Relaxed point defects in ZnSiK2Se4 (I-42m)

Each is one defect in a periodic cell, named by the atoms that it adds and removes. Nearby atoms may have rearranged, and its site needn't be the most stable one. Unless it was free, the lattice is the bulk crystal's, which may come from another functional.

One K vacancy (K31Se64Si16Zn16, charge -1), relaxed in r2SCAN:
127
Lattice="0 16.0413 0 -16.0413 0 0 -8.0206 8.0206 12.9018" pbc="T T T"
K -4.032 8.03 0.002
K -12.003 16.028 0.004
Se -2.821 2.726 1.443
Se -13.223 5.297 1.439
Se -10.742 2.752 1.468
Se -5.301 5.271 1.466
Se -10.765 10.78 1.465
Se -2.769 10.782 1.466
Se -13.274 13.279 1.466
Se -5.277 13.282 1.462
Se -14.728 1.159 1.73
Se -1.313 6.859 1.734
Se -6.771 1.247 1.759
Se -9.271 6.773 1.764
Se -14.788 9.301 1.761
Se -6.782 9.288 1.77
Se -9.259 14.774 1.775
Se -1.255 14.758 1.769
K -16.039 4.008 2.578
Zn -12.014 4.036 3.2
K -8.019 4.007 3.224
Zn -4.037 3.985 3.201
K -12.045 8.023 3.216
Si -8.031 8.029 3.237
K -4.034 8.042 3.232
Si -16.078 8.058 3.205
K -16.038 12.029 3.227
Zn -12.022 12.031 3.234
Zn -4.027 12.028 3.232
Si -16.004 16.005 3.207
K -12.011 16.025 3.233
Si -8.007 16.033 3.238
K -4.001 16.045 3.215
K -8.02 12.029 3.297
Se -14.831 6.761 4.641
Se -17.255 17.307 4.635
Se -6.769 6.776 4.696
Se -17.311 9.304 4.699
Se -9.284 9.278 4.704
Se -14.774 14.763 4.705
Se -6.751 14.781 4.701
Se -9.266 17.282 4.702
Se -18.828 5.274 4.939
Se -13.259 18.788 4.943
Se -10.768 5.276 4.983
Se -13.283 10.77 4.988
Se -5.285 10.798 5.015
Se -18.802 13.29 4.98
Se -10.758 13.261 5.01
Se -5.276 18.785 4.989
K -16.045 4.017 6.221
Si -12.026 3.996 6.421
K -8.023 4.014 6.445
Si -4.016 4.026 6.422
Zn -16.05 8.017 6.428
K -12.045 8.013 6.439
K -16.044 12.035 6.444
K -20.03 16.044 6.439
Zn -16.048 16.051 6.427
Zn -8.022 8.025 6.467
K -4.022 8.025 6.452
Si -20.046 12.045 6.464
Si -12.036 12.017 6.466
K -12.013 16.031 6.453
Zn -8.009 16.024 6.469
K -8.021 12.033 6.664
Se -13.3 5.245 7.876
Se -5.265 5.265 7.906
Se -18.787 10.769 7.905
Se -10.806 10.765 7.941
Se -13.294 13.292 7.907
Se -5.234 13.297 7.94
Se -18.78 18.816 7.874
Se -10.774 18.795 7.903
Se -9.292 6.742 8.194
Se -17.302 6.763 8.193
Se -14.793 9.264 8.197
Se -17.293 14.798 8.203
Se -14.783 17.299 8.186
Se -6.748 17.319 8.191
Se -6.81 9.283 8.253
Se -9.23 14.776 8.259
K -16.038 20.05 9.593
K -20.068 8.028 9.677
Si -16.052 8.013 9.662
K -12.055 8.004 9.66
Si -8.058 7.985 9.687
Zn -20.032 12.009 9.688
K -16.039 12.029 9.669
Zn -12.052 12.046 9.691
Si -16.03 16.05 9.661
K -12.018 16.039 9.676
K -20.031 16.063 9.661
Si -7.982 16.077 9.688
Zn -20.039 20.044 9.653
Zn -12.043 20.049 9.652
K -8.018 20.05 9.664
K -8.021 12.031 10.31
Se -17.291 9.271 11.135
Se -14.791 14.792 11.135
Se -17.281 17.309 11.125
Se -9.274 17.323 11.126
Se -22.81 22.782 11.129
Se -14.8 22.795 11.126
Se -9.34 9.18 11.158
Se -22.742 14.883 11.159
Se -13.32 10.769 11.431
Se -18.764 13.29 11.425
Se -21.292 18.804 11.426
Se -13.293 18.8 11.428
Se -18.791 21.3 11.424
Se -10.791 21.296 11.421
Se -21.239 10.752 11.456
Se -10.844 13.308 11.453
Si -20.011 12.034 12.9
K -16.044 12.034 12.898
Si -12.072 12.028 12.9
Zn -16.042 16.045 12.899
K -20.022 16.053 12.89
Zn -8.021 16.055 12.896
Si -20.041 20.05 12.898
K -16.044 20.054 12.896
Si -12.042 20.052 12.897
K -8.024 20.053 12.895
K -12.054 24.045 12.889
Zn -8.028 24.045 12.898
Zn -16.043 24.056 12.9
